Relaxed structures from a DFT study of Cd on Ta's site in Ta (Im-3m)

They can include metastable forms and reference structures, such as a clean host or a free molecule. Learned potentials proposed many of the starting structures, and made any amorphous part.

A periodic cell (CdTa215), relaxed in r2SCAN:
216
Lattice="-9.9163 9.9163 9.9163 9.9163 -9.9163 9.9163 9.9163 9.9163 -9.9163" pbc="T T T"
Ta 8.219 8.219 -8.219
Ta 6.597 6.597 -6.597
Ta 9.916 6.613 -6.613
Ta 6.613 9.916 -6.613
Ta 4.958 4.958 -4.958
Ta 8.269 4.956 -4.956
Ta 11.564 4.956 -4.956
Ta 4.956 8.269 -4.956
Ta 8.267 8.267 -4.966
Ta 4.956 11.564 -4.956
Ta 3.319 3.319 -3.319
Ta 6.609 3.302 -3.302
Ta 9.916 3.304 -3.304
Ta 13.224 3.302 -3.302
Ta 3.302 6.609 -3.302
Ta 6.614 6.614 -3.307
Ta 9.916 6.611 -3.305
Ta 3.304 9.916 -3.304
Ta 6.611 9.916 -3.305
Ta 3.302 13.224 -3.302
Ta 1.698 1.698 -1.698
Ta 8.261 1.652 -1.652
Ta 11.572 1.652 -1.652
Ta 8.264 4.958 -1.652
Ta 11.568 4.958 -1.652
Ta 1.652 8.261 -1.652
Ta 4.958 8.264 -1.652
Ta 8.264 8.264 -1.655
Ta 1.652 11.572 -1.652
Ta 4.958 11.568 -1.652
Ta 4.95 1.649 -1.649
Ta 14.882 1.649 -1.649
Ta 1.649 4.95 -1.649
Ta 4.96 4.96 -1.648
Ta 1.649 14.882 -1.649
Cd 0 0 0
Ta 3.317 0 0
Ta 6.624 0 0
Ta 9.916 0 0
Ta 13.209 0 0
Ta 16.516 0 0
Ta 0 3.317 0
Ta 3.303 3.303 0
Ta 6.611 3.306 0
Ta 9.916 3.305 0
Ta 13.221 3.306 0
Ta 0 6.624 0
Ta 3.306 6.611 0
Ta 6.612 6.612 0
Ta 9.916 6.611 0
Ta 0 9.916 0
Ta 3.305 9.916 0
Ta 6.611 9.916 0
Ta 0 13.209 0
Ta 3.306 13.221 0
Ta 0 16.516 0
Ta 4.95 -1.649 1.649
Ta 14.882 -1.649 1.649
Ta 4.95 1.649 1.649
Ta 14.882 1.649 1.649
Ta -1.649 4.95 1.649
Ta 1.649 4.95 1.649
Ta 4.96 4.96 1.648
Ta -1.649 14.882 1.649
Ta 1.649 14.882 1.649
Ta 1.698 -1.698 1.698
Ta 8.261 -1.652 1.652
Ta 11.572 -1.652 1.652
Ta -1.698 1.698 1.698
Ta 1.698 1.698 1.698
Ta 8.261 1.652 1.652
Ta 11.572 1.652 1.652
Ta 8.264 4.958 1.652
Ta 11.568 4.958 1.652
Ta -1.652 8.261 1.652
Ta 1.652 8.261 1.652
Ta 4.958 8.264 1.652
Ta 8.264 8.264 1.655
Ta -1.652 11.572 1.652
Ta 1.652 11.572 1.652
Ta 4.958 11.568 1.652
Ta 3.319 -3.319 3.319
Ta 6.609 -3.302 3.302
Ta 9.916 -3.304 3.304
Ta 13.224 -3.302 3.302
Ta 0 0 3.317
Ta 3.303 0 3.303
Ta 6.611 0 3.306
Ta 9.916 0 3.305
Ta 13.221 0 3.306
Ta -3.319 3.319 3.319
Ta 0 3.303 3.303
Ta 3.319 3.319 3.319
Ta 6.609 3.302 3.302
Ta 9.916 3.304 3.304
Ta 13.224 3.302 3.302
Ta -3.302 6.609 3.302
Ta 0 6.611 3.306
Ta 3.302 6.609 3.302
Ta 6.614 6.614 3.307
Ta 9.916 6.611 3.305
Ta -3.304 9.916 3.304
Ta 0 9.916 3.305
Ta 3.304 9.916 3.304
Ta 6.611 9.916 3.305
Ta -3.302 13.224 3.302
Ta 0 13.221 3.306
Ta 3.302 13.224 3.302
Ta 4.958 -4.958 4.958
Ta 8.269 -4.956 4.956
Ta 11.564 -4.956 4.956
Ta 8.264 -1.652 4.958
Ta 11.568 -1.652 4.958
Ta 1.649 -1.649 4.95
Ta 4.96 -1.648 4.96
Ta -1.649 1.649 4.95
Ta 1.649 1.649 4.95
Ta 4.96 1.648 4.96
Ta 8.264 1.652 4.958
Ta 11.568 1.652 4.958
Ta -4.958 4.958 4.958
Ta -1.648 4.96 4.96
Ta 1.648 4.96 4.96
Ta 4.958 4.958 4.958
Ta 8.269 4.956 4.956
Ta 11.564 4.956 4.956
Ta -4.956 8.269 4.956
Ta -1.652 8.264 4.958
Ta 1.652 8.264 4.958
Ta 4.956 8.269 4.956
Ta 8.267 8.267 4.966
Ta -4.956 11.564 4.956
Ta -1.652 11.568 4.958
Ta 1.652 11.568 4.958
Ta 4.956 11.564 4.956
Ta 6.597 -6.597 6.597
Ta 9.916 -6.613 6.613
Ta 3.302 -3.302 6.609
Ta 6.614 -3.307 6.614
Ta 9.916 -3.305 6.611
Ta 0 0 6.624
Ta 3.306 0 6.611
Ta 6.612 0 6.612
Ta 9.916 0 6.611
Ta -3.302 3.302 6.609
Ta 0 3.306 6.611
Ta 3.302 3.302 6.609
Ta 6.614 3.307 6.614
Ta 9.916 3.305 6.611
Ta -6.597 6.597 6.597
Ta -3.307 6.614 6.614
Ta 0 6.612 6.612
Ta 3.307 6.614 6.614
Ta 6.597 6.597 6.597
Ta 9.916 6.613 6.613
Ta -6.613 9.916 6.613
Ta -3.305 9.916 6.611
Ta 0 9.916 6.611
Ta 3.305 9.916 6.611
Ta 6.613 9.916 6.613
Ta 8.219 -8.219 8.219
Ta -8.219 8.219 8.219
Ta 8.219 8.219 8.219
Ta 4.956 -4.956 8.269
Ta 8.267 -4.966 8.267
Ta 1.652 -1.652 8.261
Ta 4.958 -1.652 8.264
Ta 8.264 -1.655 8.264
Ta -1.652 1.652 8.261
Ta 1.652 1.652 8.261
Ta 4.958 1.652 8.264
Ta 8.264 1.655 8.264
Ta -4.956 4.956 8.269
Ta -1.652 4.958 8.264
Ta 1.652 4.958 8.264
Ta 4.956 4.956 8.269
Ta 8.267 4.966 8.267
Ta -4.966 8.267 8.267
Ta -1.655 8.264 8.264
Ta 1.655 8.264 8.264
Ta 4.966 8.267 8.267
Ta 6.613 -6.613 9.916
Ta 3.304 -3.304 9.916
Ta 6.611 -3.305 9.916
Ta 0 0 9.916
Ta 3.305 0 9.916
Ta 6.611 0 9.916
Ta -3.304 3.304 9.916
Ta 0 3.305 9.916
Ta 3.304 3.304 9.916
Ta 6.611 3.305 9.916
Ta -6.613 6.613 9.916
Ta -3.305 6.611 9.916
Ta 0 6.611 9.916
Ta 3.305 6.611 9.916
Ta 6.613 6.613 9.916
Ta 4.956 -4.956 11.564
Ta 1.652 -1.652 11.572
Ta 4.958 -1.652 11.568
Ta -1.652 1.652 11.572
Ta 1.652 1.652 11.572
Ta 4.958 1.652 11.568
Ta -4.956 4.956 11.564
Ta -1.652 4.958 11.568
Ta 1.652 4.958 11.568
Ta 4.956 4.956 11.564
Ta 3.302 -3.302 13.224
Ta 0 0 13.209
Ta 3.306 0 13.221
Ta -3.302 3.302 13.224
Ta 0 3.306 13.221
Ta 3.302 3.302 13.224
Ta 1.649 -1.649 14.882
Ta -1.649 1.649 14.882
Ta 1.649 1.649 14.882
Ta 0 0 16.516
